Relaxed structures: P212121 BaGeO3(001) on R-3m GeSb2Te4(0001)

5 cells of BaGeO3(001) on 8 of GeSb2Te4(0001), with [110] along [10-10]; the film is strained by +0.9% and −4.8% in the plane and +2.1% along its normal. The learned potential PET-MAD placed the film on the substrate, for up to three pairs of terminations. DFT then relaxed up to 6 Å on each side of the interface, with the rest of the substrate held and the rest of the film rigid, and the same atoms of each slab alone.

The interface (30 Ba, 46 Ge, 90 O, 32 Sb and 64 Te atoms), relaxed in r2SCAN+rVV10:
262
Lattice="0 7.3783 0 -17.0393 0 0 0 0 60.48" pbc="T T F"
Te -17.037 2.46 7.798
Te -12.777 2.46 7.798
Te -8.518 2.46 7.798
Te -4.258 2.46 7.798
Te -14.908 6.149 7.798
Te -10.648 6.149 7.798
Te -6.388 6.149 7.798
Te -2.128 6.149 7.798
Sb -14.904 1.232 9.498
Sb -10.644 1.232 9.498
Sb -6.384 1.232 9.498
Sb -2.124 1.232 9.498
Sb -17.034 4.921 9.498
Sb -12.774 4.921 9.498
Sb -8.514 4.921 9.498
Sb -4.254 4.921 9.498
Te -12.778 0.002 11.508
Te -8.518 0.002 11.508
Te -4.258 0.002 11.508
Te 0.001 0.002 11.508
Te -14.908 3.692 11.508
Te -10.648 3.692 11.508
Te -6.388 3.692 11.508
Te -2.129 3.692 11.508
Ge -12.78 2.459 13.164
Ge -8.52 2.459 13.164
Ge -4.26 2.459 13.164
Ge 0 2.459 13.164
Ge -14.909 6.149 13.164
Ge -10.65 6.149 13.164
Ge -6.39 6.149 13.164
Ge -2.13 6.149 13.164
Te -14.909 1.23 14.853
Te -10.65 1.23 14.853
Te -6.39 1.23 14.853
Te -2.13 1.23 14.853
Te -12.78 4.919 14.853
Te -8.52 4.919 14.853
Te -4.26 4.919 14.853
Te 0 4.919 14.853
Sb -12.78 0 16.862
Sb -8.52 0 16.862
Sb -4.26 0 16.862
Sb 0 0 16.862
Sb -14.909 3.689 16.862
Sb -10.65 3.689 16.862
Sb -6.39 3.689 16.862
Sb -2.13 3.689 16.862
Te -12.78 2.459 18.562
Te -8.52 2.459 18.562
Te -4.26 2.459 18.562
Te 0 2.459 18.562
Te -14.909 6.149 18.562
Te -10.65 6.149 18.562
Te -6.39 6.149 18.562
Te -2.13 6.149 18.562
Te -14.909 1.23 21.517
Te -10.65 1.23 21.517
Te -6.39 1.23 21.517
Te -2.13 1.23 21.517
Te -12.78 4.919 21.517
Te -8.52 4.919 21.517
Te -4.26 4.919 21.517
Te 0 4.919 21.517
Sb -12.78 0 23.217
Sb -8.52 0 23.217
Sb -4.26 0 23.217
Sb 0 0 23.217
Sb -14.909 3.689 23.217
Sb -10.65 3.689 23.217
Sb -6.39 3.689 23.217
Sb -2.13 3.689 23.217
Te -12.78 2.459 25.225
Te -8.52 2.459 25.225
Te -4.26 2.459 25.225
Te 0 2.459 25.225
Te -14.909 6.149 25.225
Te -10.65 6.149 25.225
Te -6.39 6.149 25.225
Te -2.13 6.149 25.225
Ge -14.909 1.23 26.914
Ge -10.65 1.23 26.914
Ge -6.39 1.23 26.914
Ge -2.13 1.23 26.914
Ge -12.78 4.919 26.914
Ge -8.52 4.919 26.914
Ge -4.26 4.919 26.914
Ge 0 4.919 26.914
Te -8.508 0.017 28.61
Te -0.017 0.032 28.599
Te -14.92 3.708 28.587
Te -10.642 3.687 28.605
Te -6.383 3.683 28.604
Te -2.139 3.715 28.582
Te -12.766 7.375 28.58
Te -4.252 7.371 28.585
Sb -12.82 2.459 30.516
Sb -8.492 2.483 30.63
Sb -4.264 2.486 30.576
Sb -14.98 6.149 30.614
Sb -10.62 6.145 30.566
Sb -2.099 6.138 30.622
Sb -6.402 6.198 30.601
Sb -17.033 2.438 30.666
Te -10.688 1.232 32.231
Te -12.789 4.925 32.189
Te -2.118 1.235 32.337
Te -14.915 1.261 32.311
Te -6.366 1.259 32.316
Te -4.264 4.921 32.278
Te -8.517 4.96 32.342
Te -17.022 4.944 32.38
O -0.542 3.415 35.132
O -3.962 6.447 35.121
O -14.173 0.447 35.204
O -7.379 2.017 35.157
O -10.779 4.924 35.186
Ba -16.784 0.646 35.611
Ba -3.137 3.594 35.619
Ba -6.553 6.576 35.604
Ba -9.95 2.201 35.667
Ba -13.361 5.098 35.717
O -2.204 1.246 36.316
O -12.448 2.713 36.312
O -5.609 4.22 36.273
O -15.867 5.654 36.278
O -9.032 7.179 36.277
Ge -13.253 1.2 36.426
Ge -6.445 2.721 36.395
Ge -16.674 4.141 36.383
Ge -9.851 5.674 36.402
Ge -3.041 7.122 36.384
O -5.126 1.508 36.736
O -15.352 2.941 36.744
O -1.737 5.893 36.724
O -11.928 0.006 36.789
O -8.518 4.477 36.763
O -13.948 1.117 38.105
O -7.127 2.631 38.078
O -0.332 4.056 38.059
O -10.518 5.568 38.098
O -3.734 7.023 38.063
Ge -5.157 0.726 38.356
O -16.656 1.014 38.407
Ge -15.387 2.178 38.374
O -9.824 2.548 38.45
Ge -8.553 3.709 38.388
O -3.027 3.971 38.402
Ge -1.756 5.132 38.355
Ge -11.948 6.626 38.417
O -6.431 6.945 38.383
O -13.224 5.47 38.493
Ba -8.779 0.141 39.211
Ba -1.984 1.581 39.211
Ba -12.205 3.05 39.239
Ba -5.381 4.56 39.208
Ba -15.624 6.003 39.222
O -11.538 0.275 39.732
O -4.755 1.72 39.7
O -14.996 3.2 39.7
O -8.134 4.707 39.723
O -1.353 6.138 39.69
O -8.203 1.121 41.606
O -1.387 2.597 41.606
O -11.611 4.072 41.606
O -4.795 5.548 41.606
O -15.018 7.024 41.606
Ba -5.532 1.01 42.104
Ba -15.756 2.485 42.104
Ba -8.94 3.961 42.104
Ba -2.125 5.436 42.104
Ba -12.348 6.912 42.104
O -3.054 0.412 42.795
O -13.277 1.888 42.795
O -6.462 3.363 42.795
O -16.685 4.839 42.795
O -9.87 6.315 42.795
Ge -9.068 0.452 42.935
Ge -2.252 1.928 42.935
Ge -12.476 3.403 42.935
Ge -5.66 4.879 42.935
Ge -15.883 6.354 42.935
O -0.118 0.215 43.279
O -10.342 1.69 43.279
O -3.526 3.166 43.279
O -13.75 4.642 43.279
O -6.934 6.117 43.279
O -8.348 0.566 44.586
O -1.533 2.042 44.586
O -11.756 3.518 44.586
O -4.941 4.993 44.586
O -15.164 6.469 44.586
Ge -0.114 0.965 44.922
Ge -10.337 2.44 44.922
Ge -3.522 3.916 44.922
Ge -13.745 5.392 44.922
Ge -6.929 6.867 44.922
O -5.684 0.666 45.042
O -15.908 2.142 45.042
O -9.092 3.618 45.042
O -2.276 5.093 45.042
O -12.5 6.569 45.042
Ba -3.298 0.1 45.763
Ba -13.522 1.576 45.763
Ba -6.706 3.051 45.763
Ba -16.93 4.527 45.763
Ba -10.114 6.003 45.763
O -10.756 1.407 46.233
O -3.94 2.883 46.233
O -14.164 4.358 46.233
O -7.348 5.834 46.233
O -0.532 7.31 46.233
O -14.149 0.636 48.141
O -7.333 2.111 48.141
O -0.517 3.587 48.141
O -10.741 5.063 48.141
O -3.925 6.538 48.141
Ba -16.79 0.677 48.654
Ba -9.974 2.152 48.654
Ba -3.159 3.628 48.654
Ba -13.382 5.104 48.654
Ba -6.566 6.579 48.654
O -2.22 1.274 49.427
O -12.443 2.75 49.427
O -5.628 4.225 49.427
O -15.851 5.701 49.427
O -9.035 7.177 49.427
Ge -13.271 1.235 49.491
Ge -6.455 2.711 49.491
Ge -16.679 4.186 49.491
Ge -9.863 5.662 49.491
Ge -3.047 7.138 49.491
O -5.194 1.455 49.784
O -15.417 2.931 49.784
O -8.601 4.407 49.784
O -1.786 5.882 49.784
O -12.009 7.358 49.784
O -14.004 1.12 51.128
O -7.188 2.596 51.128
O -0.372 4.072 51.128
O -10.596 5.547 51.128
O -3.78 7.023 51.128
Ge -5.179 0.774 51.475
Ge -15.403 2.249 51.475
Ge -8.587 3.725 51.475
Ge -1.772 5.201 51.475
Ge -11.995 6.676 51.475
O -16.652 1.081 51.607
O -9.837 2.557 51.607
O -3.021 4.032 51.607
O -13.245 5.508 51.607
O -6.429 6.983 51.607
Ba -8.828 0.097 52.245
Ba -2.012 1.572 52.245
Ba -12.236 3.048 52.245
Ba -5.42 4.524 52.245
Ba -15.644 5.999 52.245
O -11.496 0.404 52.669
O -4.68 1.879 52.669
O -14.904 3.355 52.669
O -8.088 4.831 52.669
O -1.272 6.306 52.669

The strained slab of P212121 BaGeO3(001) alone (30 Ba, 30 Ge and 90 O atoms), relaxed in r2SCAN+rVV10:
150
Lattice="0 7.3783 0 -17.0393 0 0 0 0 30.72" pbc="T T F"
O -14.192 0.474 6.603
O -7.376 1.95 6.603
O -0.56 3.425 6.603
O -10.784 4.901 6.603
O -3.968 6.377 6.603
Ba -16.769 0.693 7.061
Ba -9.953 2.168 7.061
Ba -3.138 3.644 7.061
Ba -13.361 5.12 7.061
Ba -6.546 6.595 7.061
O -2.226 1.248 7.684
O -12.449 2.724 7.685
O -5.633 4.2 7.684
O -15.857 5.676 7.683
O -9.042 7.151 7.684
Ge -13.265 1.217 7.821
Ge -6.45 2.693 7.821
Ge -16.673 4.169 7.821
Ge -9.857 5.644 7.821
Ge -3.042 7.12 7.821
O -11.933 0.023 8.179
O -5.117 1.499 8.179
O -15.34 2.975 8.179
O -8.525 4.45 8.179
O -1.709 5.926 8.179
O -13.936 1.139 9.512
O -7.12 2.615 9.513
O -0.304 4.091 9.513
O -10.528 5.566 9.512
O -3.712 7.042 9.513
Ge -5.146 0.729 9.803
O -16.642 1.042 9.832
Ge -15.369 2.205 9.803
O -9.827 2.518 9.833
Ge -8.554 3.681 9.803
O -3.011 3.993 9.833
Ge -1.738 5.157 9.803
O -13.235 5.469 9.833
Ge -11.962 6.632 9.803
O -6.419 6.944 9.833
Ba -8.787 0.12 10.642
Ba -1.971 1.595 10.642
Ba -12.195 3.071 10.642
Ba -5.379 4.546 10.642
Ba -15.603 6.023 10.642
O -11.561 0.258 11.139
O -4.745 1.733 11.139
O -14.969 3.209 11.139
O -8.153 4.685 11.139
O -1.337 6.161 11.139
O -8.186 1.102 13.038
O -1.37 2.578 13.038
O -11.594 4.053 13.038
O -4.778 5.529 13.038
O -15.001 7.005 13.038
Ba -5.515 0.99 13.536
Ba -15.739 2.466 13.536
Ba -8.923 3.942 13.536
Ba -2.108 5.417 13.536
Ba -12.331 6.893 13.536
O -3.037 0.393 14.227
O -13.26 1.868 14.227
O -6.444 3.344 14.227
O -16.668 4.82 14.227
O -9.852 6.295 14.227
Ge -9.05 0.433 14.367
Ge -2.235 1.908 14.367
Ge -12.458 3.384 14.367
Ge -5.643 4.86 14.367
Ge -15.866 6.335 14.367
O -0.101 0.196 14.711
O -10.325 1.671 14.711
O -3.509 3.147 14.711
O -13.733 4.623 14.711
O -6.917 6.098 14.711
O -8.331 0.547 16.018
O -1.516 2.023 16.018
O -11.739 3.498 16.018
O -4.923 4.974 16.018
O -15.147 6.45 16.018
Ge -0.097 0.946 16.354
Ge -10.32 2.421 16.354
Ge -3.505 3.897 16.354
Ge -13.728 5.372 16.354
Ge -6.912 6.848 16.354
O -5.667 0.647 16.473
O -15.89 2.123 16.473
O -9.075 3.598 16.473
O -2.259 5.074 16.473
O -12.482 6.55 16.473
Ba -3.281 0.081 17.195
Ba -13.505 1.556 17.195
Ba -6.689 3.032 17.195
Ba -16.913 4.508 17.195
Ba -10.097 5.983 17.195
O -10.739 1.388 17.665
O -3.923 2.864 17.665
O -14.147 4.339 17.665
O -7.331 5.815 17.665
O -0.515 7.29 17.665
O -14.132 0.617 19.573
O -7.316 2.092 19.573
O -0.5 3.568 19.573
O -10.724 5.043 19.573
O -3.908 6.519 19.573
Ba -16.773 0.657 20.086
Ba -9.957 2.133 20.086
Ba -3.141 3.609 20.086
Ba -13.365 5.084 20.086
Ba -6.549 6.56 20.086
Ge -13.254 1.216 20.923
O -2.203 1.255 20.859
O -12.426 2.73 20.859
Ge -6.438 2.692 20.923
Ge -16.662 4.167 20.923
O -5.61 4.206 20.859
Ge -9.846 5.643 20.923
O -15.834 5.682 20.859
Ge -3.03 7.119 20.923
O -9.018 7.157 20.859
O -5.176 1.436 21.216
O -15.4 2.912 21.216
O -8.584 4.387 21.216
O -1.769 5.863 21.216
O -11.992 7.339 21.216
O -13.987 1.101 22.56
O -7.171 2.577 22.56
O -0.355 4.053 22.56
O -10.579 5.528 22.56
O -3.763 7.004 22.56
Ge -5.162 0.754 22.907
Ge -15.386 2.23 22.907
Ge -8.57 3.706 22.907
Ge -1.754 5.181 22.907
Ge -11.978 6.657 22.907
O -16.635 1.062 23.039
O -9.82 2.537 23.039
O -3.004 4.013 23.039
O -13.228 5.489 23.039
O -6.412 6.964 23.039
Ba -8.811 0.078 23.677
Ba -1.995 1.553 23.677
Ba -12.219 3.029 23.677
Ba -5.403 4.505 23.677
Ba -15.627 5.98 23.677
O -11.479 0.385 24.101
O -4.663 1.86 24.101
O -14.887 3.336 24.101
O -8.071 4.812 24.101
O -1.255 6.287 24.101
